Relaxed structures from a DFT study of Al(N(CH3)2)3I adsorbed on Al-terminated γ-TiAl(110)

They can include metastable forms and reference structures, such as a clean host or a free molecule. Learned potentials proposed many of the starting structures, and made any amorphous part.

A slab (Al65C6H18IN3Ti48), relaxed in rev-vdW-DF2 with the first 64 atoms held:
141
Lattice="13.8647 0 0 -4.3372 13.1689 0 0 0 27.5" pbc="T T F"
Al 5.795 0.823 6
Al 12.727 0.823 6
Al 3.519 2.469 6
Al 10.452 2.469 6
Al 1.244 4.115 6
Al 8.177 4.115 6
Al -1.031 5.761 6
Al 5.901 5.761 6
Al 3.626 7.407 6
Al 10.559 7.407 6
Al 1.351 9.054 6
Al 8.283 9.054 6
Al -0.924 10.7 6
Al 6.008 10.7 6
Al -3.2 12.346 6
Al 3.733 12.346 6
Ti 3.466 0 7.404
Ti 10.399 0 7.404
Ti 1.191 1.646 7.404
Ti 8.123 1.646 7.404
Ti -1.084 3.292 7.404
Ti 5.848 3.292 7.404
Ti 3.573 4.938 7.404
Ti 10.505 4.938 7.404
Ti 1.298 6.584 7.404
Ti 8.23 6.584 7.404
Ti -0.978 8.23 7.404
Ti 5.955 8.23 7.404
Ti -3.253 9.877 7.404
Ti 3.679 9.877 7.404
Ti 1.404 11.523 7.404
Ti 8.337 11.523 7.404
Al 5.795 0.823 8.808
Al 12.727 0.823 8.808
Al 3.519 2.469 8.808
Al 10.452 2.469 8.808
Al 1.244 4.115 8.808
Al 8.177 4.115 8.808
Al -1.031 5.761 8.808
Al 5.901 5.761 8.808
Al 3.626 7.407 8.808
Al 10.559 7.407 8.808
Al 1.351 9.054 8.808
Al 8.283 9.054 8.808
Al -0.924 10.7 8.808
Al 6.008 10.7 8.808
Al -3.2 12.346 8.808
Al 3.733 12.346 8.808
Ti 3.466 0 10.212
Ti 10.399 0 10.212
Ti 1.191 1.646 10.212
Ti 8.123 1.646 10.212
Ti -1.084 3.292 10.212
Ti 5.848 3.292 10.212
Ti 3.573 4.938 10.212
Ti 10.505 4.938 10.212
Ti 1.298 6.584 10.212
Ti 8.23 6.584 10.212
Ti -0.978 8.23 10.212
Ti 5.955 8.23 10.212
Ti -3.253 9.877 10.212
Ti 3.679 9.877 10.212
Ti 1.404 11.523 10.212
Ti 8.337 11.523 10.212
Al 5.785 0.809 11.597
Al 12.694 0.826 11.645
Al 3.509 2.475 11.612
Al 1.233 4.138 11.628
Al 8.184 4.09 11.644
Al 5.918 5.744 11.625
Al 3.643 7.399 11.597
Al 1.363 9.06 11.618
Al 8.316 9.054 11.641
Al -0.924 10.711 11.622
Al 6.013 10.694 11.628
Al 3.72 12.324 11.634
Al -3.224 12.353 11.623
Al 10.435 2.451 11.658
Al -1.027 5.795 11.65
Al 10.587 7.428 11.659
Ti 3.419 0.002 12.976
Ti 1.155 1.688 13.025
Ti 5.849 3.248 13.039
Ti 3.574 4.927 13.02
Ti 6.004 8.207 13.016
Ti 3.701 9.86 13.013
Ti 1.387 11.491 13.016
Ti 8.083 1.55 13.104
Ti 12.761 3.333 13.068
Ti 10.512 4.935 13.08
Ti 8.265 6.557 13.057
Ti 1.322 6.652 13.056
Ti -0.899 8.355 13.138
Ti -3.18 9.934 13.109
Ti 8.317 11.521 13.057
Ti 5.979 13.108 13.121
Al 5.714 0.781 14.268
Al 3.494 2.469 14.322
Al 5.919 5.729 14.342
Al 3.695 7.374 14.267
Al -3.23 12.398 14.339
Al 12.692 0.84 14.362
Al 10.42 2.437 14.391
Al 8.176 4.075 14.37
Al 1.241 4.156 14.353
Al -1.01 5.821 14.37
Al 10.605 7.441 14.382
Al 8.317 9.041 14.36
Al 5.998 10.649 14.36
Al 1.477 9.07 14.572
Al -0.791 10.903 14.653
Al 3.481 12.121 14.707
H 4.214 0.223 16.441
N 1.683 9.002 16.622
H 3.818 9.048 16.561
H -0.284 8.166 16.672
N -0.475 11.294 16.675
N 2.995 12.028 16.743
H 6.156 0.666 16.795
H -1.786 12.97 16.85
H 3.112 7.447 16.879
H 7.898 0.902 17.02
H 1.021 7.018 16.963
C 3.011 8.529 17.09
H -1.527 9.464 17.103
H 4.629 10.667 17.071
Al 1.405 10.852 17.109
C -0.732 12.711 17.05
C 0.682 8.046 17.175
H -2.497 10.938 17.212
C 7.054 0.235 17.261
H 5.009 12.38 17.328
C -1.504 10.508 17.429
C 4.235 11.607 17.471
H -0.526 12.876 18.122
H 3.123 8.671 18.18
H 0.565 8.172 18.265
H 6.903 0.215 18.353
H -1.325 10.553 18.515
H 4.044 11.49 18.55
I 1.384 10.867 19.715

A slab (Al65C6H18IN3Ti48), relaxed in rev-vdW-DF2 with the first 64 atoms held:
141
Lattice="13.8647 0 0 -4.3372 13.1689 0 0 0 27.5" pbc="T T F"
Al 5.795 0.823 6
Al 12.727 0.823 6
Al 3.519 2.469 6
Al 10.452 2.469 6
Al 1.244 4.115 6
Al 8.177 4.115 6
Al -1.031 5.761 6
Al 5.901 5.761 6
Al 3.626 7.407 6
Al 10.559 7.407 6
Al 1.351 9.054 6
Al 8.283 9.054 6
Al -0.924 10.7 6
Al 6.008 10.7 6
Al -3.2 12.346 6
Al 3.733 12.346 6
Ti 3.466 0 7.404
Ti 10.399 0 7.404
Ti 1.191 1.646 7.404
Ti 8.123 1.646 7.404
Ti -1.084 3.292 7.404
Ti 5.848 3.292 7.404
Ti 3.573 4.938 7.404
Ti 10.505 4.938 7.404
Ti 1.298 6.584 7.404
Ti 8.23 6.584 7.404
Ti -0.978 8.23 7.404
Ti 5.955 8.23 7.404
Ti -3.253 9.877 7.404
Ti 3.679 9.877 7.404
Ti 1.404 11.523 7.404
Ti 8.337 11.523 7.404
Al 5.795 0.823 8.808
Al 12.727 0.823 8.808
Al 3.519 2.469 8.808
Al 10.452 2.469 8.808
Al 1.244 4.115 8.808
Al 8.177 4.115 8.808
Al -1.031 5.761 8.808
Al 5.901 5.761 8.808
Al 3.626 7.407 8.808
Al 10.559 7.407 8.808
Al 1.351 9.054 8.808
Al 8.283 9.054 8.808
Al -0.924 10.7 8.808
Al 6.008 10.7 8.808
Al -3.2 12.346 8.808
Al 3.733 12.346 8.808
Ti 3.466 0 10.212
Ti 10.399 0 10.212
Ti 1.191 1.646 10.212
Ti 8.123 1.646 10.212
Ti -1.084 3.292 10.212
Ti 5.848 3.292 10.212
Ti 3.573 4.938 10.212
Ti 10.505 4.938 10.212
Ti 1.298 6.584 10.212
Ti 8.23 6.584 10.212
Ti -0.978 8.23 10.212
Ti 5.955 8.23 10.212
Ti -3.253 9.877 10.212
Ti 3.679 9.877 10.212
Ti 1.404 11.523 10.212
Ti 8.337 11.523 10.212
Al 5.814 0.823 11.632
Al 12.733 0.825 11.623
Al 3.517 2.464 11.626
Al 10.451 2.476 11.623
Al 1.235 4.099 11.624
Al 8.164 4.124 11.613
Al -1.044 5.748 11.624
Al 5.884 5.768 11.632
Al 3.614 7.403 11.642
Al 10.555 7.404 11.626
Al 1.351 9.04 11.642
Al 8.277 9.072 11.632
Al -0.913 10.685 11.632
Al 6.015 10.725 11.646
Al -3.187 12.337 11.613
Al 3.755 12.36 11.646
Ti 1.183 1.623 13.03
Ti 12.746 3.244 13.043
Ti 5.835 3.287 13.037
Ti 10.486 4.923 13.03
Ti 8.211 6.613 13.027
Ti 10.611 9.863 13.037
Ti -0.838 13.16 13.027
Ti 10.462 0.088 13.111
Ti 8.171 1.688 13.067
Ti 3.534 4.914 13.064
Ti 1.256 6.527 13.078
Ti -0.988 8.187 13.063
Ti 5.938 8.255 13.057
Ti 3.686 9.885 13.069
Ti 1.432 11.514 13.057
Ti 8.361 11.581 13.067
Al 8.137 4.157 14.308
Al -3.147 12.322 14.307
Al 5.819 0.823 14.355
Al 3.513 2.444 14.357
Al 1.202 4.052 14.391
Al -1.078 5.703 14.39
Al 5.88 5.771 14.353
Al 3.603 7.395 14.371
Al 10.537 7.394 14.357
Al 1.346 9.028 14.371
Al 8.276 9.077 14.355
Al -0.908 10.682 14.353
Al 6.026 10.745 14.367
Al 3.771 12.377 14.367
Al 12.807 0.873 14.645
Al 10.475 2.561 14.645
N 12.941 0.803 16.703
H 1.038 1.664 16.716
H 8.357 1.95 16.67
N 10.368 2.667 16.702
H 10.573 4.799 16.719
H 8.552 11.837 16.666
H 9.575 0.684 16.905
H 8.895 4.21 16.857
H 6.969 12.599 16.909
H -3.334 13.055 16.854
C 0.495 0.82 17.16
C 9.314 1.718 17.169
C 9.942 4.018 17.162
C 8.034 12.673 17.169
I -0.279 4.397 17.402
Al 12.046 2.275 17.611
H 0.545 0.884 18.263
H 9.173 1.802 18.259
H 9.988 4.084 18.265
H 8.162 12.563 18.258
H 10.583 0.241 19.178
N 11.817 1.966 19.386
C 11.034 0.877 19.95
H -0.887 3.596 20.087
C 12.376 2.762 20.468
H 11.655 0.222 20.597
H 10.208 1.258 20.587
H 13.026 2.149 21.126
H 11.578 3.187 21.111

A slab (Al65C6H18IN3Ti48), relaxed in rev-vdW-DF2 with the first 64 atoms held:
141
Lattice="13.8647 0 0 -4.3372 13.1689 0 0 0 27.5" pbc="T T F"
Al 5.795 0.823 6
Al 12.727 0.823 6
Al 3.519 2.469 6
Al 10.452 2.469 6
Al 1.244 4.115 6
Al 8.177 4.115 6
Al -1.031 5.761 6
Al 5.901 5.761 6
Al 3.626 7.407 6
Al 10.559 7.407 6
Al 1.351 9.054 6
Al 8.283 9.054 6
Al -0.924 10.7 6
Al 6.008 10.7 6
Al -3.2 12.346 6
Al 3.733 12.346 6
Ti 3.466 0 7.404
Ti 10.399 0 7.404
Ti 1.191 1.646 7.404
Ti 8.123 1.646 7.404
Ti -1.084 3.292 7.404
Ti 5.848 3.292 7.404
Ti 3.573 4.938 7.404
Ti 10.505 4.938 7.404
Ti 1.298 6.584 7.404
Ti 8.23 6.584 7.404
Ti -0.978 8.23 7.404
Ti 5.955 8.23 7.404
Ti -3.253 9.877 7.404
Ti 3.679 9.877 7.404
Ti 1.404 11.523 7.404
Ti 8.337 11.523 7.404
Al 5.795 0.823 8.808
Al 12.727 0.823 8.808
Al 3.519 2.469 8.808
Al 10.452 2.469 8.808
Al 1.244 4.115 8.808
Al 8.177 4.115 8.808
Al -1.031 5.761 8.808
Al 5.901 5.761 8.808
Al 3.626 7.407 8.808
Al 10.559 7.407 8.808
Al 1.351 9.054 8.808
Al 8.283 9.054 8.808
Al -0.924 10.7 8.808
Al 6.008 10.7 8.808
Al -3.2 12.346 8.808
Al 3.733 12.346 8.808
Ti 3.466 0 10.212
Ti 10.399 0 10.212
Ti 1.191 1.646 10.212
Ti 8.123 1.646 10.212
Ti -1.084 3.292 10.212
Ti 5.848 3.292 10.212
Ti 3.573 4.938 10.212
Ti 10.505 4.938 10.212
Ti 1.298 6.584 10.212
Ti 8.23 6.584 10.212
Ti -0.978 8.23 10.212
Ti 5.955 8.23 10.212
Ti -3.253 9.877 10.212
Ti 3.679 9.877 10.212
Ti 1.404 11.523 10.212
Ti 8.337 11.523 10.212
Al 5.794 0.829 11.623
Al 12.725 0.818 11.626
Al 3.507 2.478 11.613
Al 10.443 2.453 11.625
Al 1.227 4.121 11.632
Al 8.164 4.101 11.625
Al -1.044 5.757 11.642
Al 5.897 5.757 11.626
Al 3.619 7.426 11.632
Al 10.558 7.394 11.642
Al 8.294 9.039 11.632
Al 1.357 9.079 11.646
Al -0.902 10.714 11.646
Al 6.02 10.691 11.613
Al -3.18 12.345 11.632
Al 3.739 12.347 11.623
Ti 1.177 1.641 13.037
Ti 8.088 1.598 13.044
Ti 5.828 3.277 13.031
Ti 3.554 4.967 13.027
Ti 5.954 8.216 13.036
Ti 8.37 11.514 13.027
Ti 6.053 13.146 13.031
Ti 3.514 0.041 13.067
Ti 12.741 3.268 13.063
Ti 10.463 4.881 13.078
Ti 8.219 6.54 13.063
Ti 1.28 6.609 13.057
Ti -0.972 8.239 13.069
Ti -3.225 9.868 13.057
Ti 3.703 9.935 13.066
Ti 1.467 11.61 13.111
Al 3.48 2.511 14.307
Al 6.06 10.675 14.307
Al 12.72 0.798 14.357
Al 10.41 2.407 14.391
Al 1.222 4.125 14.353
Al 8.13 4.056 14.391
Al -1.054 5.75 14.371
Al 5.88 5.747 14.357
Al 3.618 7.431 14.355
Al 10.554 7.382 14.371
Al 8.299 9.036 14.353
Al 1.368 9.099 14.367
Al -0.887 10.731 14.367
Al -3.175 12.346 14.355
Al 5.816 0.913 14.645
Al 3.811 12.394 14.644
H 10.242 0.01 16.72
H 3.694 0.302 16.664
N 5.706 1.017 16.703
H 5.913 3.149 16.72
H 3.89 10.185 16.661
N 3.942 12.319 16.701
H 4.235 2.562 16.86
H 2.307 10.946 16.901
H 5.868 11.401 16.859
H 0.573 12.204 16.906
C 4.649 0.07 17.168
C 5.282 2.369 17.164
C 3.371 11.02 17.164
C 5.359 12.335 17.163
I 8.922 2.743 17.405
Al 7.383 0.621 17.611
H 4.505 0.156 18.256
H 5.329 2.434 18.267
H 3.496 10.908 18.253
H 5.407 12.4 18.266
H 1.574 11.757 19.169
N 7.155 0.305 19.386
C 2.029 12.386 19.944
H 8.328 1.923 20.093
C 7.723 1.09 20.47
H 2.647 11.725 20.587
H 1.206 12.768 20.585
H 8.372 0.469 21.122
H 6.93 1.515 21.12

A slab (Al65C6H18IN3Ti48), relaxed in rev-vdW-DF2 with the first 64 atoms held:
141
Lattice="13.8647 0 0 -4.3372 13.1689 0 0 0 27.5" pbc="T T F"
Al 5.795 0.823 6
Al 12.727 0.823 6
Al 3.519 2.469 6
Al 10.452 2.469 6
Al 1.244 4.115 6
Al 8.177 4.115 6
Al -1.031 5.761 6
Al 5.901 5.761 6
Al 3.626 7.407 6
Al 10.559 7.407 6
Al 1.351 9.054 6
Al 8.283 9.054 6
Al -0.924 10.7 6
Al 6.008 10.7 6
Al -3.2 12.346 6
Al 3.733 12.346 6
Ti 3.466 0 7.404
Ti 10.399 0 7.404
Ti 1.191 1.646 7.404
Ti 8.123 1.646 7.404
Ti -1.084 3.292 7.404
Ti 5.848 3.292 7.404
Ti 3.573 4.938 7.404
Ti 10.505 4.938 7.404
Ti 1.298 6.584 7.404
Ti 8.23 6.584 7.404
Ti -0.978 8.23 7.404
Ti 5.955 8.23 7.404
Ti -3.253 9.877 7.404
Ti 3.679 9.877 7.404
Ti 1.404 11.523 7.404
Ti 8.337 11.523 7.404
Al 5.795 0.823 8.808
Al 12.727 0.823 8.808
Al 3.519 2.469 8.808
Al 10.452 2.469 8.808
Al 1.244 4.115 8.808
Al 8.177 4.115 8.808
Al -1.031 5.761 8.808
Al 5.901 5.761 8.808
Al 3.626 7.407 8.808
Al 10.559 7.407 8.808
Al 1.351 9.054 8.808
Al 8.283 9.054 8.808
Al -0.924 10.7 8.808
Al 6.008 10.7 8.808
Al -3.2 12.346 8.808
Al 3.733 12.346 8.808
Ti 3.466 0 10.212
Ti 10.399 0 10.212
Ti 1.191 1.646 10.212
Ti 8.123 1.646 10.212
Ti -1.084 3.292 10.212
Ti 5.848 3.292 10.212
Ti 3.573 4.938 10.212
Ti 10.505 4.938 10.212
Ti 1.298 6.584 10.212
Ti 8.23 6.584 10.212
Ti -0.978 8.23 10.212
Ti 5.955 8.23 10.212
Ti -3.253 9.877 10.212
Ti 3.679 9.877 10.212
Ti 1.404 11.523 10.212
Ti 8.337 11.523 10.212
Al 5.82 0.819 11.628
Al 12.737 0.827 11.623
Al 3.528 2.46 11.612
Al 10.454 2.483 11.618
Al 1.234 4.102 11.596
Al 8.164 4.128 11.597
Al -1.048 5.743 11.634
Al 5.88 5.771 11.625
Al 3.6 7.407 11.643
Al 10.552 7.41 11.628
Al 8.273 9.084 11.641
Al -0.911 10.669 11.645
Al -3.185 12.325 11.622
Al 1.338 9.032 11.658
Al 6.018 10.734 11.659
Al 3.763 12.36 11.65
Ti 1.207 1.602 12.977
Ti 5.837 3.29 13.02
Ti 12.756 3.267 13.016
Ti 3.532 4.927 13.038
Ti 10.483 4.954 13.013
Ti 8.193 6.624 13.015
Ti -0.82 13.147 13.026
Ti 10.491 0.114 13.138
Ti 8.179 1.691 13.057
Ti 1.219 6.515 13.103
Ti -1.009 8.133 13.122
Ti 5.918 8.255 13.056
Ti 3.675 9.883 13.08
Ti 10.616 9.856 13.057
Ti 1.449 11.517 13.068
Ti 8.368 11.609 13.108
Al 3.527 2.445 14.323
Al 1.231 4.024 14.267
Al 8.123 4.17 14.265
Al 5.866 5.768 14.342
Al -3.141 12.332 14.339
Al 5.834 0.833 14.353
Al 3.588 7.395 14.37
Al 10.514 7.381 14.362
Al 1.331 9.014 14.391
Al 8.262 9.082 14.36
Al -0.897 10.671 14.362
Al 6.025 10.754 14.382
Al 3.782 12.384 14.371
Al 10.428 2.595 14.572
Al 12.874 1.01 14.65
Al -1.162 5.451 14.708
H 1.174 2.386 16.44
H 9.712 4.838 16.539
N 10.299 2.787 16.621
H 10.082 0.66 16.691
N 13.14 1.426 16.673
N -1.085 4.953 16.745
H 0.991 4.372 16.78
H 1.265 0.675 16.86
H 8.391 3.694 16.872
H 8.599 1.57 16.967
H 0.698 6.105 17.009
C 0.704 1.605 17.053
Al 12.146 3.08 17.11
C 9.455 3.919 17.079
H 10.993 6.104 17.098
H 7.369 13.044 17.09
C 9.68 1.552 17.184
H 9.064 12.555 17.199
C 0.314 5.1 17.251
H -1.349 6.979 17.333
C 12.695 0.206 17.42
C -1.851 6.009 17.483
H 0.795 1.857 18.124
H 9.559 4.079 18.167
H 9.83 1.489 18.274
H 0.35 4.949 18.343
H 12.683 0.384 18.507
H -1.89 5.791 18.563
I 12.169 3.061 19.715
